Relaxed structures from a DFT study of the reaction SiH2Cl* → SiH2* + Cl* (further dissociation; following SiH2Cl2 → SiH2Cl* + Cl*; the grafted Si is bonded to three Mo of the surface) on bare Mo(110)

They can include metastable forms and reference structures, such as a clean host or a free molecule. Learned potentials proposed many of the starting structures, and made any amorphous part.

A slab (Cl2H2Mo64Si), relaxed in r2SCAN+rVV10 with the first 32 atoms held:
69
Lattice="10.8912 0 0 -3.6304 10.2683 0 0 0 22.5" pbc="T T F"
Mo 0.908 1.284 6
Mo 3.63 1.284 6
Mo 6.353 1.284 6
Mo 9.076 1.284 6
Mo 0 3.851 6
Mo 2.723 3.851 6
Mo 5.446 3.851 6
Mo 8.168 3.851 6
Mo -0.908 6.418 6
Mo 1.815 6.418 6
Mo 4.538 6.418 6
Mo 7.261 6.418 6
Mo -1.815 8.985 6
Mo 0.908 8.985 6
Mo 3.63 8.985 6
Mo 6.353 8.985 6
Mo 0 0 8.223
Mo 2.723 0 8.223
Mo 5.446 0 8.223
Mo 8.168 0 8.223
Mo -0.908 2.567 8.223
Mo 1.815 2.567 8.223
Mo 4.538 2.567 8.223
Mo 7.261 2.567 8.223
Mo -1.815 5.134 8.223
Mo 0.908 5.134 8.223
Mo 3.63 5.134 8.223
Mo 6.353 5.134 8.223
Mo -2.723 7.701 8.223
Mo 0 7.701 8.223
Mo 2.723 7.701 8.223
Mo 5.446 7.701 8.223
Mo 3.627 1.292 10.435
Mo 2.731 3.865 10.443
Mo 5.479 3.872 10.423
Mo 8.168 3.864 10.441
Mo -1.82 8.96 10.433
Mo 0.888 8.986 10.449
Mo 0.912 1.268 10.452
Mo 6.355 1.281 10.48
Mo 9.064 1.293 10.468
Mo 0.008 3.845 10.463
Mo -0.903 6.411 10.454
Mo 1.813 6.422 10.455
Mo 4.536 6.421 10.455
Mo 7.266 6.427 10.459
Mo 3.622 8.994 10.472
Mo 6.347 8.987 10.453
Mo 10.869 0.009 12.573
Mo 4.513 2.622 12.566
Mo 9.975 2.574 12.585
Mo 3.619 5.139 12.592
Mo 6.342 5.103 12.576
Mo 9.067 5.124 12.583
Mo 0.881 5.169 12.608
Mo 0.026 7.67 12.598
Mo 2.716 7.706 12.581
Mo 5.435 7.698 12.591
Mo 8.162 7.695 12.565
Mo -0.886 10.225 12.618
Mo 4.601 10.214 12.63
Mo 5.433 0.025 12.676
Mo 1.745 2.618 12.678
Mo 7.215 2.572 12.652
H 2.56 0.043 14.441
Si 3.24 1.59 14.445
H 1.731 2.412 14.503
Cl 7.02 0.871 14.559
Cl 3.61 1.614 16.469

A slab (Cl2H2Mo64Si), relaxed in r2SCAN+rVV10 with the first 32 atoms held:
69
Lattice="10.8912 0 0 -3.6304 10.2683 0 0 0 22.5" pbc="T T F"
Mo 0.908 1.284 6
Mo 3.63 1.284 6
Mo 6.353 1.284 6
Mo 9.076 1.284 6
Mo 0 3.851 6
Mo 2.723 3.851 6
Mo 5.446 3.851 6
Mo 8.168 3.851 6
Mo -0.908 6.418 6
Mo 1.815 6.418 6
Mo 4.538 6.418 6
Mo 7.261 6.418 6
Mo -1.815 8.985 6
Mo 0.908 8.985 6
Mo 3.63 8.985 6
Mo 6.353 8.985 6
Mo 0 0 8.223
Mo 2.723 0 8.223
Mo 5.446 0 8.223
Mo 8.168 0 8.223
Mo -0.908 2.567 8.223
Mo 1.815 2.567 8.223
Mo 4.538 2.567 8.223
Mo 7.261 2.567 8.223
Mo -1.815 5.134 8.223
Mo 0.908 5.134 8.223
Mo 3.63 5.134 8.223
Mo 6.353 5.134 8.223
Mo -2.723 7.701 8.223
Mo 0 7.701 8.223
Mo 2.723 7.701 8.223
Mo 5.446 7.701 8.223
Mo 6.346 1.296 10.449
Mo 2.731 3.86 10.443
Mo 5.462 3.861 10.446
Mo 8.174 3.852 10.448
Mo 0.897 8.955 10.413
Mo 6.334 8.983 10.441
Mo 0.91 1.283 10.469
Mo 3.623 1.267 10.469
Mo 9.066 1.284 10.464
Mo 0.006 3.846 10.456
Mo -0.913 6.408 10.453
Mo 1.819 6.413 10.451
Mo 4.534 6.421 10.456
Mo 7.261 6.424 10.462
Mo -1.827 8.993 10.473
Mo 3.627 8.989 10.461
Mo 10.86 0.019 12.627
Mo 1.764 2.589 12.627
Mo 4.502 2.632 12.617
Mo 9.945 2.613 12.579
Mo 0.917 5.121 12.587
Mo -1.803 5.151 12.578
Mo 3.616 5.151 12.606
Mo 6.341 5.163 12.568
Mo -2.713 7.695 12.582
Mo 0.003 7.714 12.577
Mo 2.727 7.691 12.598
Mo 5.45 7.71 12.586
Mo -0.842 10.219 12.637
Mo 1.819 10.227 12.605
Mo 4.564 10.251 12.602
Mo 7.271 2.585 12.651
Cl 1.461 0.886 14.538
H 4.507 2.72 14.473
Si 5.419 1.336 14.639
Cl 7.346 2.402 15.2
H 4.986 1.103 16.044

A slab (Cl2H2Mo64Si), relaxed in r2SCAN+rVV10 with the first 32 atoms held:
69
Lattice="10.8912 0 0 -3.6304 10.2683 0 0 0 22.5" pbc="T T F"
Mo 0.908 1.284 6
Mo 3.63 1.284 6
Mo 6.353 1.284 6
Mo 9.076 1.284 6
Mo 0 3.851 6
Mo 2.723 3.851 6
Mo 5.446 3.851 6
Mo 8.168 3.851 6
Mo -0.908 6.418 6
Mo 1.815 6.418 6
Mo 4.538 6.418 6
Mo 7.261 6.418 6
Mo -1.815 8.985 6
Mo 0.908 8.985 6
Mo 3.63 8.985 6
Mo 6.353 8.985 6
Mo 0 0 8.223
Mo 2.723 0 8.223
Mo 5.446 0 8.223
Mo 8.168 0 8.223
Mo -0.908 2.567 8.223
Mo 1.815 2.567 8.223
Mo 4.538 2.567 8.223
Mo 7.261 2.567 8.223
Mo -1.815 5.134 8.223
Mo 0.908 5.134 8.223
Mo 3.63 5.134 8.223
Mo 6.353 5.134 8.223
Mo -2.723 7.701 8.223
Mo 0 7.701 8.223
Mo 2.723 7.701 8.223
Mo 5.446 7.701 8.223
Mo 6.347 1.294 10.435
Mo 2.734 3.862 10.443
Mo 5.461 3.867 10.448
Mo 8.197 3.871 10.419
Mo 1.819 6.413 10.45
Mo 0.899 8.961 10.425
Mo 6.332 8.984 10.444
Mo 0.909 1.287 10.472
Mo 3.627 1.275 10.471
Mo 9.079 1.279 10.464
Mo 0.008 3.845 10.457
Mo -0.9 6.425 10.456
Mo 4.535 6.423 10.453
Mo 7.258 6.421 10.466
Mo -1.831 8.992 10.476
Mo 3.622 8.992 10.459
Mo 8.207 0.001 12.628
Mo 10.839 0.018 12.634
Mo 1.779 2.588 12.646
Mo 7.282 2.575 12.586
Mo 9.917 2.603 12.606
Mo 0.911 5.105 12.586
Mo 6.331 5.142 12.586
Mo 9.066 5.122 12.579
Mo 3.609 5.162 12.605
Mo -0.015 7.691 12.573
Mo 2.734 7.672 12.59
Mo 5.439 7.725 12.589
Mo 8.166 7.676 12.58
Mo -0.86 10.209 12.604
Mo 1.812 10.23 12.62
Mo 4.474 2.645 12.653
H 5.283 0.067 14.447
Cl 1.453 0.881 14.519
Si 5.958 1.608 14.451
H 4.458 2.449 14.478
Cl 6.264 1.652 16.486

A slab (Cl2H2Mo64Si), relaxed in r2SCAN+rVV10 with the first 32 atoms held:
69
Lattice="10.8912 0 0 -3.6304 10.2683 0 0 0 22.5" pbc="T T F"
Mo 0.908 1.284 6
Mo 3.63 1.284 6
Mo 6.353 1.284 6
Mo 9.076 1.284 6
Mo 0 3.851 6
Mo 2.723 3.851 6
Mo 5.446 3.851 6
Mo 8.168 3.851 6
Mo -0.908 6.418 6
Mo 1.815 6.418 6
Mo 4.538 6.418 6
Mo 7.261 6.418 6
Mo -1.815 8.985 6
Mo 0.908 8.985 6
Mo 3.63 8.985 6
Mo 6.353 8.985 6
Mo 0 0 8.223
Mo 2.723 0 8.223
Mo 5.446 0 8.223
Mo 8.168 0 8.223
Mo -0.908 2.567 8.223
Mo 1.815 2.567 8.223
Mo 4.538 2.567 8.223
Mo 7.261 2.567 8.223
Mo -1.815 5.134 8.223
Mo 0.908 5.134 8.223
Mo 3.63 5.134 8.223
Mo 6.353 5.134 8.223
Mo -2.723 7.701 8.223
Mo 0 7.701 8.223
Mo 2.723 7.701 8.223
Mo 5.446 7.701 8.223
Mo 6.338 1.292 10.439
Mo 2.725 3.861 10.428
Mo 5.467 3.858 10.449
Mo -0.905 6.437 10.433
Mo 4.537 6.418 10.447
Mo 0.906 8.966 10.432
Mo 6.337 8.985 10.439
Mo 0.905 1.284 10.464
Mo 3.626 1.275 10.475
Mo 9.073 1.284 10.472
Mo 0.001 3.851 10.464
Mo 8.189 3.856 10.459
Mo 1.818 6.414 10.45
Mo 7.265 6.418 10.468
Mo -1.829 8.992 10.474
Mo 3.625 8.991 10.457
Mo 10.839 0.017 12.634
Mo -0.903 2.558 12.619
Mo 1.778 2.597 12.636
Mo 4.489 2.627 12.621
Mo 0.931 5.118 12.567
Mo 3.619 5.142 12.598
Mo 6.271 5.184 12.581
Mo 9.051 5.155 12.614
Mo -0.009 7.695 12.57
Mo 2.72 7.686 12.585
Mo 5.439 7.722 12.588
Mo 8.167 7.662 12.579
Mo -0.858 10.212 12.606
Mo 1.808 10.223 12.624
Mo 4.565 10.248 12.605
Mo 7.25 2.566 12.663
H 5.076 0.147 14.47
Cl 1.457 0.886 14.521
H 4.413 2.377 14.504
Si 5.876 1.586 14.551
Cl 8.835 3.586 14.557

A slab (Cl2H2Mo64Si), relaxed in r2SCAN+rVV10 with the first 32 atoms held:
69
Lattice="10.8912 0 0 -3.6304 10.2683 0 0 0 22.5" pbc="T T F"
Mo 0.908 1.284 6
Mo 3.63 1.284 6
Mo 6.353 1.284 6
Mo 9.076 1.284 6
Mo 0 3.851 6
Mo 2.723 3.851 6
Mo 5.446 3.851 6
Mo 8.168 3.851 6
Mo -0.908 6.418 6
Mo 1.815 6.418 6
Mo 4.538 6.418 6
Mo 7.261 6.418 6
Mo -1.815 8.985 6
Mo 0.908 8.985 6
Mo 3.63 8.985 6
Mo 6.353 8.985 6
Mo 0 0 8.223
Mo 2.723 0 8.223
Mo 5.446 0 8.223
Mo 8.168 0 8.223
Mo -0.908 2.567 8.223
Mo 1.815 2.567 8.223
Mo 4.538 2.567 8.223
Mo 7.261 2.567 8.223
Mo -1.815 5.134 8.223
Mo 0.908 5.134 8.223
Mo 3.63 5.134 8.223
Mo 6.353 5.134 8.223
Mo -2.723 7.701 8.223
Mo 0 7.701 8.223
Mo 2.723 7.701 8.223
Mo 5.446 7.701 8.223
Mo 6.352 1.286 10.441
Mo 0.009 3.859 10.444
Mo 2.718 3.866 10.432
Mo 5.46 3.868 10.44
Mo 8.188 3.86 10.438
Mo 1.816 6.413 10.448
Mo 0.913 8.964 10.423
Mo 3.607 8.976 10.433
Mo 0.898 1.286 10.503
Mo 3.628 1.274 10.463
Mo 9.084 1.278 10.478
Mo -0.904 6.419 10.456
Mo 4.537 6.423 10.452
Mo 7.261 6.423 10.461
Mo -1.829 8.989 10.47
Mo 6.342 8.991 10.46
Mo 1.776 2.593 12.644
Mo 4.472 2.638 12.59
Mo 7.208 2.624 12.608
Mo 9.89 2.603 12.632
Mo 0.914 5.103 12.589
Mo 9.071 5.105 12.583
Mo 3.608 5.156 12.587
Mo 6.34 5.16 12.591
Mo -0.004 7.687 12.576
Mo 2.722 7.695 12.576
Mo 5.448 7.706 12.578
Mo 8.148 7.703 12.589
Mo -0.814 10.202 12.576
Mo 1.832 10.238 12.639
Mo 4.547 10.267 12.612
Mo -3.607 10.227 12.73
H 5.202 0.23 14.508
Cl 1.759 0.915 14.55
Si 5.9 1.716 14.53
H 4.433 2.455 14.493
Cl 9.489 0.93 14.551

A slab (Cl2H2Mo64Si), relaxed in r2SCAN+rVV10 with the first 32 atoms held:
69
Lattice="10.8912 0 0 -3.6304 10.2683 0 0 0 22.5" pbc="T T F"
Mo 0.908 1.284 6
Mo 3.63 1.284 6
Mo 6.353 1.284 6
Mo 9.076 1.284 6
Mo 0 3.851 6
Mo 2.723 3.851 6
Mo 5.446 3.851 6
Mo 8.168 3.851 6
Mo -0.908 6.418 6
Mo 1.815 6.418 6
Mo 4.538 6.418 6
Mo 7.261 6.418 6
Mo -1.815 8.985 6
Mo 0.908 8.985 6
Mo 3.63 8.985 6
Mo 6.353 8.985 6
Mo 0 0 8.223
Mo 2.723 0 8.223
Mo 5.446 0 8.223
Mo 8.168 0 8.223
Mo -0.908 2.567 8.223
Mo 1.815 2.567 8.223
Mo 4.538 2.567 8.223
Mo 7.261 2.567 8.223
Mo -1.815 5.134 8.223
Mo 0.908 5.134 8.223
Mo 3.63 5.134 8.223
Mo 6.353 5.134 8.223
Mo -2.723 7.701 8.223
Mo 0 7.701 8.223
Mo 2.723 7.701 8.223
Mo 5.446 7.701 8.223
Mo 6.359 1.285 10.416
Mo 8.185 3.872 10.411
Mo -0.898 6.425 10.448
Mo 4.539 6.441 10.431
Mo 0.894 8.97 10.419
Mo 6.326 8.991 10.447
Mo 0.901 1.278 10.455
Mo 3.62 1.29 10.489
Mo 9.082 1.282 10.458
Mo 0.01 3.843 10.469
Mo 2.735 3.854 10.466
Mo 5.437 3.856 10.474
Mo 1.825 6.41 10.459
Mo 7.259 6.42 10.462
Mo -1.83 8.989 10.469
Mo 3.62 8.991 10.455
Mo 10.851 0.031 12.615
Mo 7.273 2.604 12.59
Mo 9.937 2.607 12.589
Mo 6.347 5.149 12.571
Mo 9.071 5.127 12.587
Mo 0.84 5.163 12.59
Mo 3.619 5.154 12.619
Mo -0.019 7.692 12.573
Mo 2.734 7.659 12.578
Mo 5.423 7.722 12.576
Mo 8.158 7.685 12.57
Mo -0.868 10.199 12.609
Mo 1.785 10.236 12.621
Mo 8.19 0.021 12.663
Mo 1.785 2.587 12.685
Mo 4.631 2.557 12.67
H 5.235 0.033 14.437
Cl 1.419 0.776 14.535
Si 6.476 1.214 14.468
Cl 3.306 3.581 14.544
H 6.466 1.273 15.955
